Relaxed point defects in ZnAsSr2CaGaO4 (P21/m)

Each is one defect in a periodic cell, named by the atoms that it adds and removes. Nearby atoms may have rearranged, and its site needn't be the most stable one. Unless it was free, the lattice is the bulk crystal's, which may come from another functional.

Ga in place of one Sr atom (As10Ca10Ga11O40Sr19Zn10, charge -1), loosely relaxed in r2SCAN:
100
Lattice="-3.8828 -7.7311 -0.0139 7.7657 -3.8655 0.0278 -0.0341 -3.8655 20.9814" pbc="T T T"
Zn 2.918 -10.632 0.039
Zn 0.978 -8.697 0.037
Zn -0.964 -6.755 0.045
Zn 2.913 -6.767 0.043
Zn 0.974 -4.832 0.025
Zn 4.855 -4.832 0.041
Zn -0.974 -2.894 0.03
Zn 2.915 -2.905 0.047
Zn 0.962 -0.966 0.035
Zn 4.854 -8.7 0.05
As -2.916 -6.767 1.63
As 0.973 -6.762 1.643
As 0.967 -2.901 1.637
As 4.848 -6.765 1.651
As 4.854 -2.902 1.651
Sr -0.97 -8.7 3.254
Sr 2.904 -8.697 3.283
Sr -0.981 -4.829 3.261
Sr 2.909 -4.832 3.284
Sr 6.784 -4.839 3.287
O 2.897 -10.636 4.919
O -2.919 -8.702 4.868
O 0.961 -8.7 4.922
O 4.842 -8.699 4.925
O -0.984 -6.766 4.909
O 2.895 -6.766 4.935
O 0.959 -4.828 4.902
O 4.844 -4.839 4.925
O -0.988 -2.901 4.926
O 2.907 -2.899 4.931
Ga 0.961 -2.899 5.247
Ga 0.963 -10.641 5.266
Ga 4.834 -10.637 5.251
Ga 0.958 -6.761 5.254
Ga 4.832 -6.765 5.288
Sr -0.965 -8.703 6.849
Sr 2.895 -8.694 6.911
Sr -0.977 -4.825 6.867
Sr 2.889 -4.828 6.934
Sr 6.782 -4.846 6.913
O 0.95 -10.652 7.148
O 4.813 -10.653 7.132
O 0.929 -6.754 7.135
O 0.946 -2.878 7.127
O 4.808 -6.764 7.171
Ca 5.11 -10.64 9.341
O -1.152 -8.625 9.337
O -1.263 -4.88 9.317
O 2.771 -12.668 9.38
Ca 1.143 -10.624 9.421
O 2.587 -8.712 9.362
Ca 1.067 -6.813 9.398
Ca 5.074 -6.802 9.447
O 2.596 -4.764 9.377
Ca 1.121 -2.802 9.38
O 4.859 -10.726 11.634
O 1.367 -10.649 11.641
O -2.662 -10.491 11.628
Ca 3.043 -8.826 11.64
Ca -1.095 -8.646 11.642
O 4.825 -7.205 11.632
O 0.771 -6.478 11.625
Ca -1.112 -4.934 11.637
Ca 2.513 -4.8 11.639
Ca 3 -12.382 11.652
Ga 4.859 -10.641 13.772
O -0.848 -8.763 13.849
O 2.898 -4.834 13.85
O 2.827 -12.699 13.855
O 2.767 -8.591 13.862
O -0.891 -4.695 13.858
Sr -2.934 -10.589 14.145
Sr 0.996 -10.63 14.103
Sr 0.919 -6.758 14.143
Sr 4.824 -6.803 14.087
Ga 2.918 -12.54 15.721
Ga -1.004 -8.66 15.715
Ga 2.917 -8.721 15.721
Ga 6.736 -8.707 15.742
Ga 2.898 -4.829 15.735
O 0.948 -12.559 16.093
O -0.992 -10.627 16.102
O -2.922 -8.742 16.127
O 0.952 -8.69 16.142
O 2.888 -6.752 16.124
O 0.955 -4.823 16.1
O 2.841 -10.636 16.156
O 4.822 -8.639 16.164
O 6.776 -6.757 16.18
O -0.942 -6.749 16.158
Sr 4.825 -10.627 17.648
Sr -2.938 -10.647 17.712
Sr 0.924 -10.623 17.714
Sr 0.969 -6.758 17.725
Sr 4.827 -6.735 17.732
As -1.005 -8.69 19.439
As 2.889 -8.703 19.447
As -1 -12.558 19.451
As 2.888 -12.557 19.451
As 6.762 -8.699 19.46

Ga in place of one Ca atom (As10Ca9Ga11O40Sr20Zn10, charge +1), relaxed in r2SCAN:
100
Lattice="-3.8828 -7.7311 -0.0139 7.7657 -3.8655 0.0278 -0.0341 -3.8655 20.9814" pbc="T T T"
Zn 2.919 -10.629 0.012
Zn 0.971 -8.691 0.016
Zn -0.957 -6.76 0.009
Zn 2.921 -6.77 0.032
Zn 0.973 -4.833 0.024
Zn 4.86 -4.829 0.027
Zn -0.965 -2.897 0.002
Zn 2.918 -2.893 0.023
As -2.909 -6.77 1.58
As 0.979 -6.769 1.62
As 4.87 -6.771 1.62
As 0.968 -2.893 1.608
As 4.87 -2.896 1.62
Sr 2.937 -4.822 3.247
Sr -0.974 -8.7 3.253
Sr 2.955 -8.722 3.302
Sr -0.98 -4.852 3.271
Sr 6.813 -4.819 3.331
O 0.987 -8.709 4.865
O 2.954 -6.765 4.887
O 0.977 -4.842 4.865
O 4.868 -4.813 4.947
O -0.974 -2.907 4.91
O 2.907 -2.896 4.94
O -2.9 -8.691 4.994
O -0.985 -6.783 4.99
O 2.954 -10.635 5.066
O 4.879 -8.736 5.052
Ga 1.001 -6.769 5.214
Ga 0.995 -10.629 5.293
Ga 4.867 -6.768 5.302
Ga 0.962 -2.909 5.261
Ga -2.904 -6.783 5.386
Sr -0.892 -8.707 6.791
Sr 2.912 -4.829 6.815
Sr -0.942 -4.843 6.882
Sr 2.916 -8.652 6.954
Sr 6.773 -4.873 7.006
O 1.023 -6.758 7.08
O 0.927 -2.969 7.149
O 0.921 -10.587 7.176
O 4.826 -6.751 7.187
O 4.879 -10.691 7.454
O -1.262 -8.584 9.259
O 2.538 -8.464 9.348
Ga -2.196 -6.907 9.296
Ca 1.058 -6.683 9.335
O -0.987 -5.452 9.278
Ca 1.371 -2.868 9.307
Ca 1.314 -10.591 9.43
Ca 4.569 -6.465 9.432
O 6.273 -4.9 9.412
O 2.734 -4.826 9.367
O 5.042 -10.751 11.162
Ca 3.038 -12.929 11.514
Ca -1.208 -4.926 11.515
O 0.838 -10.168 11.607
Ca -0.99 -8.734 11.596
Ca 2.622 -8.551 11.583
O 5.146 -6.924 11.593
O 1.031 -2.862 11.565
O 1.108 -6.644 11.661
Ca 2.52 -4.751 11.651
O 2.908 -12.539 13.788
O 2.931 -8.699 13.829
O -1.076 -8.643 13.837
O -1.047 -4.91 13.807
O 2.9 -4.794 13.843
Sr 0.94 -10.612 14.049
Sr -2.951 -10.619 14.146
Sr 4.792 -10.639 14.13
Sr 4.82 -6.78 14.07
Sr 0.906 -6.745 14.14
Ga 2.857 -12.554 15.697
Ga -1.02 -8.688 15.724
Ga 2.88 -8.687 15.716
Ga 6.738 -8.707 15.731
Ga 2.888 -4.826 15.726
O 0.932 -8.691 16.027
O 6.752 -6.767 16.039
O 0.925 -4.827 16.037
O 0.939 -12.555 16.054
O 4.793 -12.56 16.075
O -1.019 -10.619 16.07
O 2.881 -10.623 16.056
O 4.812 -8.704 16.087
O -1.023 -6.767 16.103
O 2.87 -6.755 16.079
Sr -2.962 -10.627 17.711
Sr 0.938 -10.619 17.704
Sr 0.932 -6.761 17.727
Sr 4.817 -6.763 17.722
Sr 4.802 -10.632 17.755
As -0.998 -12.558 19.394
As 2.871 -12.559 19.41
As -1 -8.697 19.396
As 2.878 -8.697 19.423
As 6.759 -8.696 19.417
Zn 4.819 -12.566 20.996
Zn 0.934 -4.835 20.982

Ga in place of one Ca atom (As10Ca9Ga11O40Sr20Zn10, charge -1), loosely relaxed in r2SCAN:
100
Lattice="-3.8828 -7.7311 -0.0139 7.7657 -3.8655 0.0278 -0.0341 -3.8655 20.9814" pbc="T T T"
As -2.917 -6.752 1.556
As 0.964 -6.739 1.563
As 4.851 -6.743 1.578
As 0.962 -2.887 1.559
As 4.849 -2.894 1.583
Sr -0.988 -8.684 3.25
Sr 2.883 -8.666 3.264
Sr -0.978 -4.792 3.262
Sr 2.886 -4.798 3.297
Sr 6.769 -4.817 3.328
O -2.928 -8.672 4.817
O 0.938 -8.667 4.842
O 4.823 -8.66 4.807
O -0.995 -6.733 4.805
O 2.869 -10.6 4.867
O 2.869 -6.734 4.883
O 0.945 -4.783 4.895
O 4.818 -4.809 4.912
O -0.998 -2.876 4.91
O 2.883 -2.868 4.9
Ga 0.936 -10.594 5.248
Ga 4.82 -10.6 5.216
Ga 0.926 -6.735 5.226
Ga 4.83 -6.742 5.253
Ga 0.93 -2.851 5.285
Sr 2.913 -8.693 6.9
Sr -1.038 -8.608 6.897
Sr -1.065 -4.844 6.946
Sr 2.893 -4.829 6.918
O 4.834 -10.565 7.066
O 0.929 -10.535 7.112
O 4.761 -6.83 7.11
O 0.859 -6.725 7.088
Sr 6.762 -4.751 7.129
O 0.968 -2.794 7.155
O 2.568 -8.455 9.341
O 2.457 -4.937 9.324
Ca 1.074 -10.392 9.361
O -0.802 -8.571 9.429
Ca 0.978 -6.794 9.361
Ca 4.786 -6.846 9.372
O 5.781 -4.821 9.361
O -0.949 -4.411 9.377
Ca 0.997 -3.171 9.415
Ga -2.631 -7.613 9.796
Ca 2.431 -12.541 11.474
Ca -1.074 -4.961 11.531
Ca 2.777 -8.491 11.592
O -2.306 -6.9 11.562
Ca 2.768 -4.943 11.577
O 1.139 -10.482 11.682
Ca -0.824 -8.961 11.686
O 4.756 -6.806 11.689
O 1.189 -6.736 11.7
O 1.402 -2.987 11.665
O 2.905 -12.565 13.798
O -0.962 -4.84 13.822
O -0.914 -8.74 13.903
O 2.961 -8.726 13.869
O 2.948 -4.84 13.883
Sr -2.889 -10.657 14.039
Sr 4.9 -10.69 14.054
Sr 1.003 -10.635 14.141
Sr 0.975 -6.774 14.134
Sr 4.836 -6.791 14.121
Ga 2.918 -12.583 15.696
Ga 2.936 -8.721 15.745
Ga -0.969 -4.837 15.704
Ga -0.956 -8.725 15.767
Ga 2.922 -4.842 15.753
O -2.911 -8.712 16.032
O 0.984 -12.574 16.084
O 2.923 -10.656 16.09
O -0.963 -10.649 16.133
O 0.993 -8.716 16.106
O 4.867 -8.712 16.103
O -0.968 -6.778 16.075
O 2.92 -6.779 16.11
O 6.794 -6.773 16.096
O 0.968 -4.845 16.07
Sr 0.981 -10.65 17.737
Sr -2.929 -10.638 17.696
Sr 4.85 -10.645 17.72
Sr 0.968 -6.77 17.724
Sr 4.858 -6.768 17.736
As -0.986 -12.564 19.371
As 2.899 -12.565 19.389
As -0.993 -8.696 19.357
As 2.903 -8.699 19.373
As 6.779 -8.695 19.389
Zn 2.885 -14.493 20.986
Zn 0.945 -12.552 20.977
Zn 4.828 -12.556 20.986
Zn -1.004 -10.622 20.963
Zn 2.881 -10.625 20.98
Zn 0.945 -8.686 20.95
Zn 4.831 -8.685 20.973
Zn -1.003 -6.755 20.957
Zn 2.884 -6.767 20.98
Zn 0.942 -4.822 20.967

Ga in place of one Zn atom (As10Ca10Ga11O40Sr20Zn9, charge +1), relaxed in r2SCAN:
100
Lattice="-3.8828 -7.7311 -0.0139 7.7657 -3.8655 0.0278 -0.0341 -3.8655 20.9814" pbc="T T T"
Zn 1.029 -8.74 0.003
Ga -0.969 -6.764 0
Zn 4.852 -4.834 0.016
Zn -0.995 -2.908 0.058
Zn 2.939 -2.885 0.069
As -2.899 -6.771 1.538
As 0.948 -6.76 1.551
As 4.8 -6.763 1.611
As 0.967 -2.898 1.621
As 4.892 -2.903 1.611
Sr -0.978 -8.706 3.284
Sr 2.901 -8.697 3.294
Sr -0.989 -4.827 3.283
Sr 2.902 -4.825 3.292
Sr 6.782 -4.841 3.305
O 2.898 -10.633 4.888
O -2.927 -8.7 4.857
O 0.958 -8.696 4.871
O 4.835 -8.701 4.889
O -0.991 -6.766 4.878
O 2.889 -6.763 4.889
O 0.953 -4.834 4.87
O 4.838 -4.832 4.887
O -0.993 -2.901 4.885
O 2.896 -2.9 4.9
Ga 0.956 -10.63 5.248
Ga 0.95 -2.903 5.248
Ga 4.835 -10.636 5.268
Ga 0.949 -6.764 5.252
Ga 4.831 -6.764 5.261
Sr -0.986 -8.701 6.886
Sr 2.897 -8.697 6.898
Sr -0.989 -4.831 6.886
Sr 2.898 -4.83 6.897
Sr 6.778 -4.835 6.912
O 0.937 -10.628 7.118
O 4.813 -10.633 7.137
O 0.928 -6.765 7.121
O 4.807 -6.766 7.132
O 0.928 -2.901 7.119
O 2.645 -12.566 9.346
O -1.241 -8.702 9.331
O 2.647 -8.699 9.346
O -1.238 -4.832 9.331
O 2.644 -4.834 9.344
Ca 1.136 -10.629 9.38
Ca 5.021 -10.627 9.394
Ca 1.135 -6.764 9.38
Ca 5.018 -6.761 9.393
Ca 1.133 -2.9 9.379
Ca 2.712 -12.567 11.615
O 1.207 -10.628 11.649
Ca -1.171 -8.699 11.599
Ca 2.713 -8.697 11.616
O 1.205 -6.759 11.649
Ca -1.17 -4.835 11.6
Ca 2.713 -4.831 11.613
O 1.2 -2.896 11.649
O 5.084 -10.629 11.663
O 5.086 -6.766 11.663
O 2.919 -12.562 13.876
O -0.968 -8.7 13.858
O 2.916 -8.69 13.877
O -0.964 -4.838 13.86
O 2.92 -4.831 13.872
Sr -2.934 -10.632 14.081
Sr 0.954 -10.629 14.095
Sr 4.833 -10.63 14.111
Sr 0.95 -6.766 14.095
Sr 4.837 -6.764 14.11
Ga 2.897 -12.561 15.747
Ga -0.99 -8.701 15.727
Ga 2.897 -8.693 15.747
Ga -0.987 -4.836 15.73
Ga 2.898 -4.832 15.741
O 0.955 -12.561 16.101
O 4.837 -12.564 16.116
O -0.991 -10.631 16.112
O 2.893 -10.627 16.118
O 0.952 -8.695 16.098
O 4.838 -8.697 16.11
O -0.992 -6.769 16.113
O 2.895 -6.761 16.13
O 6.776 -6.767 16.13
O 0.956 -4.835 16.099
Sr -2.942 -10.637 17.683
Sr 0.953 -10.623 17.697
Sr 4.824 -10.629 17.717
Sr 0.946 -6.766 17.701
Sr 4.838 -6.766 17.717
As 2.882 -12.563 19.372
As -0.996 -12.548 19.432
As -1.004 -8.709 19.436
As 2.891 -8.655 19.398
As 6.761 -8.739 19.415
Zn 2.892 -14.517 20.943
Zn 2.864 -10.612 20.939
Zn 4.758 -12.524 20.996
Zn 0.983 -8.637 20.982
Zn 0.895 -4.89 20.982
